Relaxed structures: P63/mmc Hf(10-10) on Pnnm PtGe2(101)

7 cells of Hf(10-10) on 3 of PtGe2(101), with [1-21-3] along [010]; the film is strained by +4.5% and +3.1% in the plane and −1.7% along its normal. The learned potential PET-MAD placed the film on the substrate, for up to three pairs of terminations. DFT then relaxed up to 6 Å on each side of the interface, with the rest of the substrate held and the rest of the film rigid, and the same atoms of each slab alone.

The interface (Ge60Hf70Pt30), relaxed in r2SCAN+rVV10:
160
Lattice="6.2158 0 0 0 19.3957 0 0 0 38.4" pbc="T T F"
Ge 0.83 1.388 7.076
Ge 2.301 4.624 7.072
Ge 0.83 7.853 7.076
Ge 2.301 11.089 7.072
Ge 0.83 14.318 7.076
Ge 2.301 17.554 7.072
Pt 3.066 2.34 7.43
Pt 0.062 5.572 7.43
Pt 3.066 8.805 7.43
Pt 0.062 12.037 7.43
Pt 3.066 15.271 7.43
Pt 0.062 18.502 7.43
Ge 3.967 0.017 7.546
Ge 5.377 3.249 7.543
Ge 3.967 6.482 7.546
Ge 5.377 9.714 7.543
Ge 3.967 12.948 7.546
Ge 5.377 16.179 7.543
Ge 2.303 3.183 9.604
Ge 0.808 6.415 9.61
Ge 2.303 9.648 9.604
Ge 0.808 12.88 9.61
Ge 2.303 16.113 9.604
Ge 0.808 19.345 9.61
Pt 3.123 0.797 9.946
Pt 6.203 4.026 9.946
Pt 3.123 7.262 9.946
Pt 6.203 10.492 9.946
Pt 3.123 13.727 9.946
Pt 6.203 16.957 9.946
Ge 5.404 1.696 10.339
Ge 3.921 4.928 10.338
Ge 5.404 8.161 10.339
Ge 3.921 11.393 10.338
Ge 5.404 14.626 10.339
Ge 3.921 17.858 10.338
Ge 2.319 1.815 12.13
Ge 0.789 5.048 12.13
Ge 2.319 8.28 12.13
Ge 0.789 11.513 12.13
Ge 2.319 14.745 12.13
Ge 0.789 17.978 12.13
Pt 0 2.671 12.567
Pt 3.108 5.904 12.567
Pt 0 9.136 12.567
Pt 3.108 12.369 12.567
Pt 0 15.602 12.567
Pt 3.108 18.834 12.567
Ge 5.427 0.295 13.004
Ge 3.897 3.527 13.004
Ge 5.427 6.76 13.004
Ge 3.897 9.993 13.004
Ge 5.427 13.225 13.004
Ge 3.897 16.458 13.004
Ge 0.779 16.677 14.713
Ge 2.278 0.436 14.756
Ge 0.826 3.617 14.783
Ge 2.307 6.846 14.767
Ge 0.802 10.075 14.768
Ge 2.344 13.287 14.822
Pt 3.096 10.932 15.142
Pt 0.034 14.28 15.052
Pt 3.102 4.491 15.249
Pt 0.015 7.693 15.221
Pt 3.089 17.465 15.18
Pt 0.008 1.288 15.291
Ge 5.385 11.818 15.53
Ge 3.886 2.109 15.644
Ge 5.44 5.321 15.605
Ge 3.898 8.569 15.589
Ge 3.913 15.066 15.58
Ge 5.387 18.333 15.655
Ge 0.9 15.259 17.169
Ge 2.107 18.307 17.358
Ge 2.457 5.519 17.494
Ge 0.843 8.755 17.487
Pt 0.039 12.99 17.518
Ge 0.726 2.21 17.626
Pt 3.107 9.687 17.753
Pt 3.224 16.077 17.798
Pt 0.156 6.378 17.928
Ge 3.655 0.754 17.953
Ge 5.532 10.622 18.049
Pt 6.086 19.253 18.004
Ge 5.217 4.098 18.057
Ge 4.181 7.387 18.147
Pt 2.986 3.135 18.187
Ge 2.19 11.938 18.316
Ge 5.56 16.819 18.387
Ge 3.956 13.777 18.478
Hf 0.961 4.367 19.799
Hf 3.474 18.215 19.85
Hf 5.158 1.823 19.916
Hf 2.233 7.26 19.851
Hf 1.522 15.405 19.864
Hf 6.049 12.701 20.086
Hf 4.193 9.998 20.23
Hf 1.137 10.008 20.443
Hf 2.011 1.524 20.463
Hf 3.893 4.62 20.595
Hf 5.595 7.237 20.627
Hf 4.619 15.487 20.68
Hf 0.242 18.25 20.657
Hf 2.906 12.77 20.876
Hf 4.272 0.272 22.475
Hf 6.097 3.086 22.471
Hf 1.544 5.829 22.507
Hf 3.192 8.515 22.529
Hf 2.447 16.896 22.488
Hf 5.183 11.442 22.623
Hf 0.667 14.2 22.569
Hf 2.961 3.051 23.158
Hf 1.152 0.306 23.281
Hf 4.673 5.825 23.32
Hf 0.17 8.591 23.274
Hf 2.025 11.331 23.317
Hf 5.556 16.949 23.323
Hf 3.795 14.165 23.388
Hf 5.127 1.677 25.176
Hf 0.687 4.448 25.176
Hf 2.463 7.218 25.176
Hf 4.239 9.989 25.176
Hf 6.014 12.76 25.176
Hf 1.575 15.531 25.176
Hf 3.351 18.302 25.176
Hf 2.017 1.677 26.033
Hf 3.793 4.448 26.033
Hf 5.569 7.219 26.033
Hf 1.129 9.989 26.033
Hf 2.905 12.76 26.033
Hf 4.681 15.531 26.033
Hf 0.241 18.302 26.033
Hf 4.235 0.296 27.902
Hf 6.011 3.067 27.902
Hf 1.571 5.837 27.902
Hf 3.348 8.608 27.902
Hf 5.123 11.379 27.902
Hf 0.684 14.15 27.902
Hf 2.459 16.921 27.902
Hf 1.129 0.296 28.744
Hf 2.905 3.067 28.744
Hf 4.681 5.838 28.744
Hf 0.241 8.609 28.744
Hf 2.017 11.38 28.744
Hf 3.793 14.15 28.744
Hf 5.569 16.921 28.744
Hf 5.123 1.677 30.535
Hf 0.684 4.448 30.535
Hf 2.46 7.218 30.535
Hf 4.236 9.989 30.535
Hf 6.012 12.76 30.535
Hf 1.572 15.531 30.535
Hf 3.348 18.302 30.535
Hf 2.007 1.68 31.311
Hf 3.784 4.451 31.311
Hf 5.559 7.222 31.311
Hf 1.119 9.993 31.311
Hf 2.896 12.763 31.311
Hf 4.671 15.534 31.311
Hf 0.232 18.305 31.311

The strained slab of P63/mmc Hf(10-10) alone (Hf70), relaxed in r2SCAN+rVV10:
70
Lattice="6.2158 0 0 0 19.3957 0 0 0 25.6" pbc="T T F"
Hf 5.191 1.729 7.097
Hf 0.705 4.445 7.121
Hf 2.37 7.084 7.097
Hf 4.331 10.083 7.113
Hf 5.912 12.601 7.109
Hf 1.698 15.666 7.105
Hf 3.293 18.21 7.115
Hf 2.031 1.665 7.899
Hf 3.797 4.43 7.885
Hf 5.564 7.197 7.891
Hf 1.134 9.965 7.876
Hf 2.907 12.746 7.874
Hf 4.7 15.522 7.877
Hf 0.255 18.296 7.881
Hf 3.35 8.583 9.641
Hf 0.694 14.133 9.636
Hf 4.248 0.281 9.652
Hf 6.028 3.052 9.679
Hf 1.568 5.809 9.69
Hf 5.127 11.355 9.705
Hf 2.479 16.91 9.702
Hf 1.139 0.282 10.511
Hf 2.916 3.039 10.514
Hf 4.68 5.826 10.511
Hf 0.243 8.585 10.505
Hf 2.02 11.361 10.501
Hf 3.802 14.132 10.497
Hf 5.584 16.899 10.504
Hf 5.134 1.661 12.37
Hf 0.694 4.432 12.37
Hf 2.47 7.203 12.37
Hf 4.246 9.974 12.37
Hf 6.022 12.745 12.37
Hf 1.582 15.515 12.37
Hf 3.358 18.286 12.37
Hf 2.024 1.661 13.227
Hf 3.8 4.432 13.227
Hf 5.576 7.203 13.227
Hf 1.136 9.974 13.227
Hf 2.912 12.745 13.227
Hf 4.688 15.515 13.227
Hf 0.248 18.286 13.227
Hf 4.242 0.28 15.096
Hf 6.019 3.051 15.096
Hf 1.579 5.822 15.096
Hf 3.355 8.592 15.096
Hf 5.13 11.363 15.096
Hf 0.691 14.134 15.096
Hf 2.467 16.905 15.096
Hf 1.136 0.281 15.939
Hf 2.912 3.051 15.939
Hf 4.688 5.822 15.939
Hf 0.248 8.593 15.939
Hf 2.024 11.364 15.939
Hf 3.8 14.135 15.939
Hf 5.576 16.905 15.939
Hf 5.131 1.661 17.73
Hf 0.691 4.432 17.73
Hf 2.467 7.203 17.73
Hf 4.243 9.974 17.73
Hf 6.019 12.744 17.73
Hf 1.579 15.515 17.73
Hf 3.355 18.286 17.73
Hf 2.015 1.665 18.506
Hf 3.791 4.435 18.506
Hf 5.566 7.206 18.506
Hf 1.127 9.977 18.506
Hf 2.903 12.748 18.506
Hf 4.678 15.518 18.506
Hf 0.239 18.289 18.506
